Relaxed point defects in Ca2Ge7O16 (P-4b2)

Each is one defect in a periodic cell, named by the atoms that it adds and removes. Nearby atoms may have rearranged, and its site needn't be the most stable one. Unless it was free, the lattice is the bulk crystal's, which may come from another functional.

V in place of one Ca atom (Ca7Ge28O64V, atomic moments summing to 2.7 μB), loosely relaxed in r2SCAN:
100
Lattice="0 0 9.3027 11.3725 0 0 0 11.3725 0" pbc="T T T"
Ge 7.207 1.479 -0.001
Ca 3.811 1.891 0.001
Ca 9.552 3.772 0.034
Ge 1.589 4.294 0.034
V 1.499 7.919 0.039
Ca 7.488 9.431 0.037
Ge 4.091 9.806 0.007
O 8.177 0.258 1.042
O 8.857 5.952 1.047
O 3.17 11.082 1.025
O 1.975 2.721 1.072
O 7.643 2.981 1.073
O 2.507 5.433 1.136
O 3.608 8.309 1.051
O 9.373 8.66 1.083
O 5.696 1.282 1.157
O 0.055 4.381 1.203
O 11.358 7.057 1.185
O 5.587 9.967 1.209
O 10.567 1.71 1.493
O 6.445 7.323 1.536
O 0.805 9.664 1.452
O 4.917 4.044 1.563
Ge 0.745 2.207 2.242
Ge 4.876 7.852 2.24
Ge 10.624 9.179 2.232
Ge 9.285 0.755 2.326
Ge 6.458 3.522 2.281
Ge 2.082 10.618 2.331
Ge 5.667 11.34 2.343
Ge 3.605 4.943 2.407
Ge 0.063 5.721 2.359
Ge 7.778 6.441 2.364
O 1.467 0.755 3.027
O 9.923 10.626 3.025
O 7.259 4.905 3.1
O 4.197 6.45 3.135
O 4.319 0.024 3.488
O 1.367 5.726 3.549
O 10.066 5.699 3.488
O 7.02 11.319 3.491
O 8.741 1.902 3.572
O 6.021 2.437 3.607
O 0.332 3.229 3.63
O 3.053 3.774 3.629
O 8.346 7.619 3.567
O 11.068 8.173 3.619
O 5.321 8.901 3.607
O 2.613 9.46 3.568
Ge 7.246 1.462 4.642
Ge 4.111 9.884 4.64
Ca 3.865 1.924 4.697
Ca 9.549 3.795 4.676
Ge 1.549 4.207 4.684
Ge 9.844 7.19 4.653
Ca 1.828 7.628 4.709
Ca 7.489 9.42 4.703
O 8.206 0.252 5.695
O 1.971 2.697 5.749
O 7.668 2.973 5.715
O 8.877 5.964 5.675
O 3.697 8.387 5.742
O 9.407 8.7 5.722
O 3.162 11.113 5.685
O 5.737 1.311 5.838
O 0.052 4.419 5.848
O 2.481 5.433 5.767
O 5.617 10.015 5.841
O 11.33 7.093 5.894
O 4.892 3.974 6.15
O 6.522 7.403 6.141
O 10.605 1.673 6.229
O 0.792 9.786 6.195
Ge 6.445 3.489 6.893
Ge 4.958 7.872 6.881
Ge 10.637 9.207 6.901
Ge 9.278 0.744 7.012
Ge 0.776 2.197 6.959
Ge 3.641 4.948 7.007
Ge 0.09 5.736 7.045
Ge 7.789 6.433 6.98
Ge 2.133 10.648 7.047
Ge 5.648 11.351 7.002
O 7.217 4.907 7.688
O 4.364 6.397 7.685
O 9.846 10.598 7.734
O 1.567 0.806 7.781
O 10.062 5.68 8.146
O 4.251 11.328 8.102
O 8.704 1.911 8.227
O 8.332 7.598 8.214
O 6.977 11.332 8.165
O 5.989 2.457 8.26
O 0.368 3.339 8.252
O 3.057 3.826 8.253
O 1.38 5.908 8.266
O 11.047 8.202 8.316
O 5.351 8.897 8.27
O 2.581 9.396 8.25
Ge 9.806 7.16 9.3

V in place of one Ca atom (Ca7Ge28O64V, charge +2, atomic moments summing to 0.9 μB), loosely relaxed in r2SCAN:
100
Lattice="0 0 9.3027 11.3725 0 0 0 11.3725 0" pbc="T T T"
Ge 7.145 1.507 0.025
Ca 3.713 1.81 0.002
Ge 1.49 4.205 0.028
Ca 7.515 9.5 0.024
Ge 4.11 9.762 0.032
Ca 9.545 3.782 0.079
V 2.282 7.15 0.106
O 2.693 5.462 0.924
O 9.545 8.69 0.91
O 3.699 8.141 1.03
O 8.142 0.287 1.057
O 7.576 3.007 1.085
O 0.066 4.717 1.128
O 9.082 6.098 1.066
O 0.878 7.274 1.092
O 3.192 11.009 1.054
O 5.623 1.249 1.15
O 1.911 2.789 1.171
O 5.578 9.886 1.261
O 6.492 7.247 1.526
O 10.587 1.636 1.62
O 4.884 4.16 1.645
O 0.695 10.093 1.576
Ge 10.623 9.317 2.178
Ge 6.417 3.572 2.314
Ge 7.873 6.443 2.348
Ge 4.983 7.8 2.305
Ge 5.641 11.325 2.341
Ge 9.202 0.756 2.393
Ge 0.752 2.148 2.372
Ge 0.105 6.027 2.356
Ge 2.149 10.665 2.438
Ge 3.513 4.971 2.497
O 7.379 4.902 3.068
O 9.682 10.533 3.081
O 1.699 0.859 3.17
O 4.114 6.497 3.187
O 11.106 7.947 3.251
O 1.515 5.657 3.379
O 6.984 0.007 3.492
O 10.129 5.689 3.478
O 8.384 7.657 3.529
O 4.298 11.318 3.494
O 8.691 1.929 3.616
O 5.96 2.481 3.625
O 2.667 9.387 3.552
O 0.279 3.238 3.669
O 3.011 3.725 3.653
O 5.384 8.852 3.66
Ge 9.861 7.195 4.597
Ca 1.997 7.502 4.614
Ca 7.57 9.522 4.649
Ge 7.172 1.518 4.671
Ca 3.747 1.825 4.664
Ca 9.522 3.812 4.687
Ge 1.503 4.162 4.72
Ge 4.15 9.831 4.682
O 9.536 8.768 5.564
O 8.13 0.297 5.727
O 7.604 3.012 5.741
O 2.48 5.412 5.733
O 8.869 6.018 5.658
O 0.04 7.065 5.672
O 3.171 11.03 5.72
O 1.922 2.667 5.804
O 3.682 8.373 5.794
O 5.647 1.334 5.852
O 0.038 4.443 5.889
O 5.662 9.986 5.859
O 6.296 7.152 6.14
O 4.905 4.148 6.244
O 10.605 1.584 6.28
O 0.816 9.838 6.251
Ge 7.69 6.369 6.919
Ge 10.635 9.289 6.866
Ge 9.212 0.756 7.049
Ge 0.768 2.092 7.026
Ge 6.407 3.5 6.957
Ge 0.036 5.859 6.972
Ge 4.875 7.816 6.967
Ge 5.618 11.347 6.989
Ge 3.537 4.93 7.063
Ge 2.207 10.555 7.143
O 9.721 10.556 7.742
O 7.258 4.876 7.76
O 1.637 0.745 7.853
O 3.943 6.511 7.863
O 10.042 5.675 8.097
O 8.18 7.622 8.107
O 11.002 8.028 8.074
O 4.194 11.219 8.09
O 2.955 3.742 8.247
O 1.387 5.836 8.192
O 6.907 11.356 8.193
O 8.652 1.932 8.257
O 5.904 2.455 8.288
O 0.292 3.215 8.33
O 5.37 8.832 8.317
O 2.592 9.194 8.348
Ge 9.675 7.237 9.048

V in place of one Ca atom (Ca7Ge28O64V, charge +3), loosely relaxed in HSE06:
100
Lattice="0 0 9.3027 11.3725 0 0 0 11.3725 0" pbc="T T T"
Ge 7.166 1.485 0.03
Ca 3.755 1.862 0.048
Ge 1.431 4.187 0.004
Ca 7.508 9.496 0.02
Ca 9.505 3.79 0.082
V 2.43 7.047 0.147
O 9.535 8.642 0.887
O 2.807 5.564 0.979
O 1.097 7.413 0.969
O 3.719 8.102 0.974
O 8.172 0.274 1.051
O 7.586 2.985 1.094
O 0.089 4.877 1.096
O 9.039 6.067 1.06
O 3.182 11.023 1.053
O 5.654 1.232 1.164
O 1.873 2.859 1.196
O 5.539 9.888 1.241
O 6.497 7.279 1.515
O 0.681 10.074 1.577
O 10.593 1.633 1.662
O 4.876 4.11 1.663
Ge 10.613 9.279 2.132
Ge 6.432 3.539 2.315
Ge 7.841 6.426 2.334
Ge 5.005 7.844 2.287
Ge 9.206 0.727 2.403
Ge 0.75 2.145 2.398
Ge 2.132 10.661 2.418
Ge 5.636 11.308 2.35
Ge 0.06 5.998 2.476
Ge 3.607 4.969 2.578
O 7.318 4.91 3.051
O 11.095 7.825 3.126
O 9.686 10.484 3.051
O 1.705 0.856 3.15
O 4.173 6.521 3.181
O 1.529 5.677 3.393
O 6.994 -0.001 3.475
O 10.087 5.618 3.546
O 8.38 7.619 3.522
O 2.663 9.402 3.536
O 4.304 11.335 3.502
O 8.702 1.906 3.618
O 5.974 2.472 3.631
O 5.376 8.897 3.632
O 0.312 3.27 3.672
O 3.034 3.746 3.696
Ge 9.788 7.13 4.635
Ca 1.965 7.548 4.635
Ca 7.567 9.522 4.634
Ge 7.181 1.508 4.665
Ca 3.762 1.825 4.699
Ge 4.138 9.855 4.677
Ca 9.556 3.733 4.775
Ge 1.522 4.17 4.754
O 9.525 8.74 5.53
O 8.139 0.29 5.713
O 7.6 2.996 5.749
O 2.49 5.423 5.749
O 8.823 5.986 5.698
O 0.007 7.049 5.653
O 3.157 11.041 5.725
O 1.92 2.681 5.83
O 3.684 8.381 5.756
O 5.649 10.002 5.85
O 5.673 1.337 5.856
O 0.07 4.46 5.924
O 6.255 7.139 6.142
O 0.785 9.795 6.223
O 10.57 1.613 6.286
O 4.875 4.093 6.29
Ge 10.608 9.257 6.845
Ge 7.626 6.345 6.928
Ge 4.862 7.861 6.947
Ge 0.736 2.096 7.014
Ge 6.4 3.46 6.962
Ge 0.036 5.887 6.99
Ge 5.65 11.356 6.99
Ge 9.19 0.742 7.052
Ge 3.543 4.944 7.072
Ge 2.14 10.573 7.097
O 9.722 10.541 7.708
O 1.585 0.744 7.823
O 7.216 4.855 7.761
O 3.945 6.536 7.843
O 10.945 7.99 8.048
O 10.051 5.649 8.102
O 8.139 7.589 8.107
O 4.265 11.323 8.114
O 1.414 5.86 8.203
O 6.963 11.352 8.167
O 8.66 1.926 8.26
O 5.926 2.436 8.308
O 0.263 3.214 8.332
O 2.951 3.818 8.322
O 5.354 8.876 8.288
O 2.626 9.293 8.289
Ge 9.627 7.193 9.031
Ge 4.107 9.85 9.271

V in place of one Ca atom (Ca7Ge28O64V, charge +2, atomic moments summing to 0.9 μB), loosely relaxed in HSE06:
100
Lattice="0 0 9.3027 11.3725 0 0 0 11.3725 0" pbc="T T T"
Ge 7.149 1.507 0.018
Ca 3.721 1.809 0.006
Ge 1.49 4.197 0.036
Ca 7.512 9.518 0.01
Ge 4.109 9.769 0.019
Ca 9.531 3.802 0.061
V 2.289 7.124 0.144
O 2.697 5.447 0.948
O 9.53 8.682 0.919
O 8.149 0.297 1.049
O 9.048 6.105 1.044
O 3.711 8.134 1.023
O 7.579 3.003 1.077
O 0.068 4.734 1.129
O 0.939 7.266 1.13
O 3.188 10.993 1.06
O 5.631 1.251 1.153
O 1.899 2.786 1.171
O 5.577 9.902 1.24
O 6.484 7.252 1.534
O 10.588 1.637 1.643
O 4.897 4.152 1.65
O 0.684 10.066 1.594
Ge 10.606 9.306 2.183
Ge 6.432 3.566 2.307
Ge 7.867 6.45 2.339
Ge 4.979 7.799 2.302
Ge 5.633 11.321 2.336
Ge 9.198 0.757 2.39
Ge 0.755 2.141 2.377
Ge 0.119 6.001 2.385
Ge 2.138 10.648 2.434
Ge 3.545 4.962 2.503
O 7.382 4.905 3.04
O 9.673 10.535 3.066
O 1.694 0.844 3.152
O 4.13 6.487 3.179
O 11.084 7.94 3.253
O 1.506 5.667 3.418
O 6.975 0.013 3.481
O 10.125 5.692 3.476
O 8.383 7.65 3.524
O 4.3 11.319 3.493
O 8.684 1.928 3.607
O 5.972 2.492 3.621
O 5.374 8.866 3.636
O 2.656 9.396 3.569
O 0.299 3.24 3.666
O 3.017 3.731 3.654
Ge 9.852 7.194 4.599
Ca 1.978 7.52 4.645
Ca 7.576 9.537 4.634
Ge 7.17 1.52 4.665
Ca 3.749 1.818 4.662
Ca 9.524 3.808 4.681
Ge 1.516 4.156 4.728
Ge 4.15 9.831 4.679
O 9.541 8.771 5.553
O 8.136 0.313 5.715
O 7.598 3.012 5.736
O 8.854 6.023 5.652
O 0.02 7.065 5.702
O 3.183 11.018 5.734
O 5.649 1.329 5.844
O 1.921 2.663 5.805
O 2.48 5.394 5.753
O 3.703 8.359 5.776
O 5.666 9.997 5.841
O 0.043 4.443 5.884
O 6.279 7.133 6.153
O 10.606 1.589 6.298
O 4.909 4.146 6.273
O 0.809 9.833 6.267
Ge 7.683 6.369 6.911
Ge 10.629 9.278 6.867
Ge 9.207 0.757 7.044
Ge 0.767 2.097 7.027
Ge 6.416 3.501 6.958
Ge 0.044 5.84 6.978
Ge 4.868 7.811 6.972
Ge 5.617 11.346 6.979
Ge 3.541 4.926 7.076
Ge 2.199 10.559 7.141
O 7.274 4.872 7.746
O 9.709 10.555 7.714
O 1.638 0.75 7.839
O 3.956 6.501 7.858
O 10.042 5.688 8.089
O 8.169 7.623 8.095
O 10.976 8.057 8.106
O 4.217 11.236 8.1
O 1.383 5.841 8.209
O 6.914 11.366 8.173
O 8.652 1.931 8.251
O 5.922 2.461 8.287
O 0.297 3.228 8.323
O 2.954 3.75 8.264
O 5.365 8.843 8.3
O 2.608 9.22 8.333
Ge 9.652 7.241 9.039

V in place of one Ca atom (Ca7Ge28O64V, charge +1, atomic moments summing to 1.9 μB), loosely relaxed in HSE06:
100
Lattice="0 0 9.3027 11.3725 0 0 0 11.3725 0" pbc="T T T"
Ge 7.184 1.476 0.002
Ca 9.544 3.781 0.026
Ca 7.474 9.431 0.04
Ge 4.085 9.763 0.038
Ge 1.608 4.27 0.075
O 8.161 0.265 1.043
O 8.899 5.986 1.05
O 3.16 11.041 1.02
O 1.958 2.709 1.089
O 7.627 2.971 1.075
O 2.518 5.429 1.138
O 0.079 7.083 1.128
O 3.598 8.266 1.056
O 9.412 8.662 1.056
O 5.674 1.255 1.155
O 0.062 4.445 1.172
O 5.57 9.945 1.227
O 0.83 9.599 1.438
O 10.557 1.732 1.498
O 6.451 7.321 1.547
O 4.919 4.044 1.593
Ge 4.885 7.84 2.249
Ge 10.622 9.213 2.225
Ge 9.265 0.78 2.314
Ge 0.738 2.173 2.259
Ge 6.464 3.523 2.291
Ge 2.088 10.584 2.329
Ge 3.612 4.941 2.423
Ge 0.091 5.749 2.355
Ge 7.795 6.449 2.358
Ge 5.656 11.331 2.353
O 1.437 0.706 3.001
O 9.94 10.659 2.987
O 7.294 4.905 3.073
O 4.2 6.445 3.135
O 4.301 0.004 3.489
O 1.388 5.723 3.538
O 10.095 5.727 3.47
O 7.004 11.319 3.499
O 8.733 1.898 3.579
O 6.027 2.435 3.608
O 0.345 3.23 3.617
O 3.057 3.784 3.647
O 8.354 7.629 3.556
O 11.066 8.173 3.577
O 5.301 8.887 3.615
O 2.608 9.443 3.57
Ge 9.849 7.213 4.637
Ge 4.101 9.87 4.645
Ge 7.239 1.46 4.651
Ca 3.868 1.921 4.696
Ca 9.538 3.812 4.667
Ge 1.549 4.2 4.685
Ca 1.842 7.617 4.694
Ca 7.479 9.422 4.707
O 8.203 0.268 5.709
O 7.654 2.967 5.719
O 8.897 5.993 5.67
O 9.429 8.721 5.705
O 3.156 11.082 5.703
O 5.718 1.287 5.843
O 1.964 2.695 5.755
O 0.054 4.451 5.838
O 2.456 5.417 5.798
O 3.682 8.387 5.761
O 5.604 9.994 5.849
O 11.342 7.121 5.882
O 6.522 7.402 6.149
O 4.896 3.975 6.167
O 0.814 9.798 6.223
O 10.61 1.692 6.286
Ge 6.448 3.489 6.904
Ge 4.958 7.865 6.872
Ge 10.647 9.237 6.879
Ge 9.271 0.753 7.022
Ge 0.791 2.198 6.976
Ge 3.649 4.943 7.005
Ge 0.116 5.766 7.021
Ge 7.795 6.438 6.963
Ge 5.614 11.331 7.002
Ge 2.149 10.646 7.083
O 7.239 4.912 7.668
O 4.34 6.404 7.668
O 9.848 10.601 7.722
O 1.578 0.808 7.802
O 4.189 11.25 8.089
O 8.682 1.898 8.239
O 0.414 3.401 8.232
O 10.121 5.709 8.153
O 8.356 7.607 8.187
O 6.92 11.326 8.18
O 5.978 2.459 8.261
O 3.053 3.86 8.275
O 1.4 6.061 8.27
O 11.086 8.225 8.309
O 5.312 8.872 8.279
O 2.477 9.327 8.33
V 1.46 7.841 9.249
Ca 3.799 1.87 9.301
Ge 9.802 7.175 9.275

V in place of one Ca atom (Ca7Ge28O64V, atomic moments summing to 2.7 μB), loosely relaxed in HSE06:
100
Lattice="0 0 9.3027 11.3725 0 0 0 11.3725 0" pbc="T T T"
Ge 7.208 1.481 0.001
Ca 3.816 1.893 0.009
Ca 9.552 3.772 0.035
Ge 1.589 4.287 0.032
Ge 9.8 7.163 -0.001
V 1.497 7.925 0.037
Ca 7.487 9.436 0.035
Ge 4.098 9.809 0.006
O 8.179 0.271 1.045
O 3.622 8.313 1.048
O 3.169 11.065 1.031
O 1.968 2.718 1.07
O 7.639 2.982 1.073
O 2.509 5.418 1.13
O 8.858 5.964 1.051
O 9.384 8.663 1.081
O 5.7 1.279 1.161
O 0.056 4.39 1.197
O 11.354 7.055 1.183
O 5.593 9.976 1.207
O 10.569 1.711 1.512
O 0.805 9.659 1.475
O 4.918 4.041 1.579
O 6.447 7.328 1.551
Ge 0.749 2.207 2.243
Ge 4.879 7.854 2.238
Ge 10.619 9.181 2.238
Ge 9.28 0.761 2.329
Ge 6.461 3.519 2.28
Ge 2.085 10.615 2.338
Ge 5.668 11.341 2.345
Ge 3.601 4.938 2.404
Ge 0.058 5.719 2.357
Ge 7.781 6.446 2.365
O 1.466 0.751 3.011
O 9.918 10.631 3.009
O 7.259 4.908 3.08
O 4.193 6.449 3.109
O 4.323 0.019 3.49
O 1.363 5.723 3.541
O 10.071 5.701 3.491
O 7.016 11.324 3.494
O 8.74 1.898 3.577
O 6.03 2.44 3.605
O 0.34 3.227 3.626
O 3.054 3.778 3.629
O 8.345 7.617 3.569
O 11.06 8.174 3.617
O 5.311 8.901 3.602
O 2.612 9.461 3.573
Ge 7.245 1.465 4.644
Ge 4.113 9.88 4.64
Ca 3.865 1.923 4.697
Ca 9.55 3.795 4.68
Ge 1.55 4.204 4.679
Ge 9.841 7.193 4.652
Ca 1.83 7.62 4.705
Ca 7.487 9.424 4.702
O 8.206 0.268 5.7
O 1.966 2.698 5.747
O 7.663 2.973 5.715
O 8.877 5.977 5.68
O 3.701 8.383 5.737
O 9.411 8.698 5.722
O 3.164 11.095 5.692
O 5.736 1.307 5.838
O 0.056 4.422 5.846
O 2.486 5.42 5.76
O 5.616 10.021 5.84
O 11.331 7.085 5.89
O 4.894 3.973 6.165
O 6.519 7.402 6.155
O 0.791 9.776 6.219
O 10.605 1.675 6.253
Ge 6.446 3.487 6.894
Ge 4.954 7.868 6.878
Ge 10.629 9.208 6.902
Ge 9.273 0.747 7.017
Ge 0.78 2.198 6.958
Ge 3.635 4.94 7.003
Ge 0.084 5.733 7.041
Ge 7.79 6.438 6.981
Ge 2.133 10.647 7.048
Ge 5.65 11.352 7.003
O 7.216 4.91 7.669
O 4.347 6.396 7.664
O 9.844 10.6 7.72
O 1.567 0.803 7.767
O 10.069 5.688 8.15
O 4.265 11.332 8.11
O 8.704 1.906 8.233
O 8.331 7.595 8.216
O 6.976 11.337 8.164
O 6 2.459 8.259
O 0.375 3.333 8.251
O 3.056 3.829 8.253
O 1.375 5.893 8.255
O 11.036 8.2 8.312
O 5.339 8.893 8.263
O 2.587 9.405 8.252

Mn in place of one Ca atom (Ca7Ge28MnO64, charge +3, atomic moments summing to 2 μB), loosely relaxed in r2SCAN:
100
Lattice="0 0 9.3027 11.3725 0 0 0 11.3725 0" pbc="T T T"
Ge 4.096 9.745 0.014
Ge 1.541 3.986 0.266
O 8.123 0.246 1.026
O 7.603 2.986 1.045
O 8.917 5.965 0.996
O 3.569 8.262 1.015
O 9.438 8.632 1.041
O 3.176 11.037 1.009
O 5.65 1.263 1.131
O 0.161 7.086 1.08
O 1.943 2.504 1.229
O 11.361 4.358 1.222
O 5.583 9.923 1.2
O 2.333 5.313 1.255
O 0.827 9.63 1.41
O 10.55 1.611 1.544
O 6.435 7.278 1.485
O 4.869 4.069 1.598
Ge 4.88 7.821 2.207
Ge 10.616 9.231 2.224
Ge 9.193 0.743 2.346
Ge 6.437 3.546 2.268
Ge 0.195 5.735 2.314
Ge 7.801 6.441 2.309
Ge 2.126 10.557 2.337
Ge 5.655 11.321 2.315
Ge 0.675 2.014 2.398
Ge 3.576 4.938 2.478
O 9.836 10.603 3.035
O 7.312 4.902 3.059
O 4.122 6.483 3.13
O 1.439 0.595 3.155
O 10.147 5.758 3.401
O 8.376 7.621 3.506
O 2.678 9.384 3.528
O 7.008 11.35 3.461
O 4.311 11.356 3.462
O 8.693 1.922 3.578
O 5.979 2.451 3.591
O 1.367 5.716 3.641
O 11.118 8.184 3.551
O 5.352 8.871 3.571
O 0.311 3.173 3.676
O 3.05 3.841 3.775
Ge 7.201 1.49 4.649
Ca 9.497 3.863 4.636
Ge 9.874 7.225 4.593
Ca 7.519 9.441 4.637
Ge 4.146 9.843 4.624
Ca 3.812 1.884 4.677
Ge 1.479 4.158 4.745
Ca 1.852 7.671 4.693
O 8.935 5.991 5.629
O 9.429 8.74 5.643
O 8.165 0.277 5.69
O 7.592 3.015 5.694
O 3.725 8.356 5.748
O 3.188 11.077 5.658
O 5.683 1.303 5.837
O 1.956 2.695 5.814
O 5.644 9.995 5.801
O 0.003 4.484 5.867
O 11.345 7.234 5.896
O 2.255 5.436 6.063
O 6.544 7.391 6.131
O 0.842 9.845 6.148
O 4.822 4.016 6.234
O 10.595 1.671 6.262
Ge 10.68 9.248 6.785
Ge 6.416 3.549 6.913
Ge 7.835 6.444 6.923
Ge 4.982 7.821 6.879
Ge 9.256 0.731 7.006
Ge 0.757 2.155 6.999
Ge 0.38 5.865 6.964
Ge 2.177 10.668 7.049
Ge 5.606 11.313 6.969
Ge 3.611 4.963 7.152
O 7.324 4.912 7.679
O 9.826 10.564 7.685
O 1.6 0.8 7.824
O 4.422 6.383 7.76
O 4.152 11.209 8.038
O 8.472 7.598 8.131
O 8.671 1.889 8.224
O 10.406 5.762 8.172
O 1.622 6.632 8.161
O 6.894 11.332 8.169
O 5.949 2.481 8.253
O 0.387 3.327 8.293
O 5.341 8.882 8.252
O 2.455 9.335 8.301
O 2.986 3.866 8.405
O 11.146 8.396 8.374
Ca 9.497 3.843 9.218
Mn 1.365 8.05 9.217
Ge 7.169 1.483 9.283
Ca 3.768 1.804 9.266
Ge 9.868 7.159 9.267
Ca 7.516 9.419 9.285

Mn in place of one Ca atom (Ca7Ge28MnO64, charge +1, atomic moments summing to 3.9 μB), relaxed in r2SCAN:
100
Lattice="0 0 9.3027 11.3725 0 0 0 11.3725 0" pbc="T T T"
Ge 1.586 4.282 0.009
Ge 4.085 9.78 0.029
Mn 1.473 8.029 0.06
Ca 7.478 9.406 0.059
O 8.163 0.234 1.041
O 8.915 5.996 1.033
O 3.534 8.282 1.05
O 3.151 11.061 1.01
O 5.677 1.242 1.137
O 1.954 2.713 1.056
O 7.643 2.953 1.064
O 0.044 4.428 1.148
O 2.498 5.421 1.125
O 0.147 7.093 1.115
O 9.448 8.669 1.061
O 5.551 9.918 1.236
O 10.564 1.704 1.49
O 4.922 4.022 1.543
O 6.446 7.324 1.511
O 0.814 9.696 1.487
Ge 0.744 2.191 2.24
Ge 4.868 7.829 2.231
Ge 9.261 0.775 2.317
Ge 6.463 3.509 2.272
Ge 0.133 5.728 2.332
Ge 7.792 6.449 2.338
Ge 10.622 9.242 2.266
Ge 5.654 11.326 2.345
Ge 3.608 4.913 2.386
Ge 2.119 10.636 2.375
O 1.48 0.765 3.053
O 7.298 4.896 3.057
O 4.21 6.418 3.108
O 9.89 10.653 3.053
O 10.113 5.731 3.437
O 1.408 5.73 3.54
O 8.361 7.627 3.54
O 6.994 11.304 3.499
O 4.282 11.36 3.467
O 8.716 1.903 3.571
O 6.013 2.427 3.597
O 0.328 3.254 3.592
O 3.053 3.751 3.61
O 11.092 8.174 3.59
O 5.306 8.856 3.615
O 2.617 9.427 3.573
Ge 7.23 1.454 4.648
Ca 9.528 3.815 4.626
Ge 9.863 7.193 4.624
Ge 4.113 9.849 4.648
Ca 3.86 1.91 4.683
Ge 1.556 4.191 4.667
Ca 1.843 7.611 4.72
Ca 7.491 9.412 4.705
O 8.896 5.968 5.643
O 8.185 0.238 5.701
O 1.962 2.679 5.733
O 7.662 2.965 5.712
O 9.435 8.706 5.693
O 3.165 11.089 5.68
O 5.714 1.284 5.834
O 0.045 4.422 5.808
O 2.482 5.412 5.761
O 3.686 8.375 5.782
O 5.613 9.979 5.844
O 11.338 7.112 5.903
O 4.912 3.977 6.15
O 10.605 1.66 6.205
O 6.546 7.396 6.165
O 0.839 9.768 6.17
Ge 0.77 2.18 6.944
Ge 6.459 3.497 6.904
Ge 4.968 7.833 6.887
Ge 10.672 9.214 6.855
Ge 9.286 0.731 6.992
Ge 3.643 4.925 7.002
Ge 0.121 5.719 7.013
Ge 7.835 6.431 6.974
Ge 5.62 11.324 6.992
Ge 2.147 10.646 7.053
O 7.275 4.902 7.695
O 4.364 6.369 7.693
O 9.879 10.585 7.706
O 1.551 0.786 7.783
O 10.1 5.719 8.13
O 4.17 11.241 8.066
O 8.697 1.872 8.223
O 0.357 3.337 8.223
O 3.052 3.799 8.242
O 1.408 5.895 8.235
O 8.403 7.635 8.176
O 6.914 11.295 8.189
O 5.986 2.443 8.251
O 11.156 8.25 8.326
O 5.313 8.855 8.295
O 2.48 9.325 8.317
Ge 7.196 1.454 9.292
Ca 3.801 1.876 9.295
Ca 9.534 3.777 9.296
Ge 9.847 7.184 9.274

Mn in place of one Ca atom (Ca7Ge28MnO64, charge -1, atomic moments summing to 2.2 μB), loosely relaxed in r2SCAN:
100
Lattice="0 0 9.3027 11.3725 0 0 0 11.3725 0" pbc="T T T"
Ge 1.558 4.242 0.005
Mn 1.49 8.082 0.032
Ca 7.516 9.442 0.025
Ge 4.1 9.78 0.008
O 8.16 0.254 1.039
O 8.906 5.989 1.028
O 3.556 8.299 1.043
O 3.179 11.072 1.024
O 5.678 1.275 1.142
O 1.939 2.675 1.053
O 7.64 2.978 1.071
O 2.487 5.375 1.111
O 0.111 7.094 1.119
O 9.428 8.693 1.086
O 0.023 4.4 1.157
O 5.595 9.943 1.199
O 10.579 1.632 1.514
O 6.429 7.281 1.511
O 0.77 9.805 1.51
O 4.931 4.071 1.554
Ge 4.857 7.814 2.229
Ge 9.242 0.758 2.349
Ge 0.747 2.16 2.259
Ge 6.46 3.533 2.284
Ge 0.122 5.746 2.301
Ge 7.798 6.45 2.342
Ge 10.619 9.256 2.283
Ge 5.663 11.329 2.323
Ge 3.58 4.916 2.397
Ge 2.134 10.637 2.382
O 1.555 0.786 3.101
O 7.325 4.892 3.091
O 4.156 6.428 3.137
O 9.817 10.626 3.114
O 10.117 5.732 3.436
O 1.399 5.7 3.52
O 8.371 7.632 3.544
O 7.005 11.336 3.483
O 4.305 11.35 3.461
O 8.7 1.933 3.568
O 5.99 2.448 3.602
O 0.305 3.223 3.602
O 3.036 3.722 3.601
O 11.109 8.186 3.604
O 5.34 8.858 3.598
O 2.641 9.415 3.571
Ca 9.506 3.843 4.606
Ge 9.879 7.195 4.626
Ge 4.143 9.833 4.646
Ge 7.213 1.481 4.65
Ca 3.826 1.875 4.667
Ge 1.534 4.172 4.66
Ca 1.87 7.58 4.693
Ca 7.528 9.44 4.672
O 8.901 5.964 5.642
O 8.175 0.259 5.694
O 1.953 2.669 5.734
O 7.651 2.988 5.716
O 2.486 5.396 5.732
O 9.433 8.695 5.706
O 3.189 11.078 5.674
O 5.701 1.304 5.828
O 0.026 4.391 5.808
O 3.721 8.351 5.767
O 5.652 9.997 5.821
O 11.361 7.084 5.878
O 10.607 1.608 6.195
O 4.904 4.014 6.159
O 6.541 7.346 6.161
O 0.803 9.809 6.169
Ge 0.758 2.157 6.944
Ge 6.447 3.525 6.912
Ge 4.977 7.8 6.905
Ge 10.658 9.22 6.889
Ge 9.264 0.733 7.008
Ge 3.6 4.92 7.021
Ge 0.098 5.704 7.005
Ge 7.861 6.432 6.994
Ge 2.153 10.635 7.044
Ge 5.645 11.332 6.981
O 7.295 4.9 7.723
O 4.33 6.359 7.726
O 9.816 10.578 7.739
O 1.59 0.795 7.782
O 10.068 5.717 8.106
O 4.234 11.28 8.076
O 8.696 1.911 8.22
O 0.317 3.283 8.238
O 3.036 3.749 8.232
O 1.406 5.793 8.193
O 8.405 7.646 8.192
O 6.961 11.332 8.161
O 5.977 2.463 8.254
O 11.148 8.237 8.318
O 5.359 8.862 8.271
O 2.555 9.365 8.281
Ge 7.195 1.484 9.294
Ca 3.783 1.845 9.283
Ca 9.512 3.813 9.289
Ge 9.875 7.2 9.296
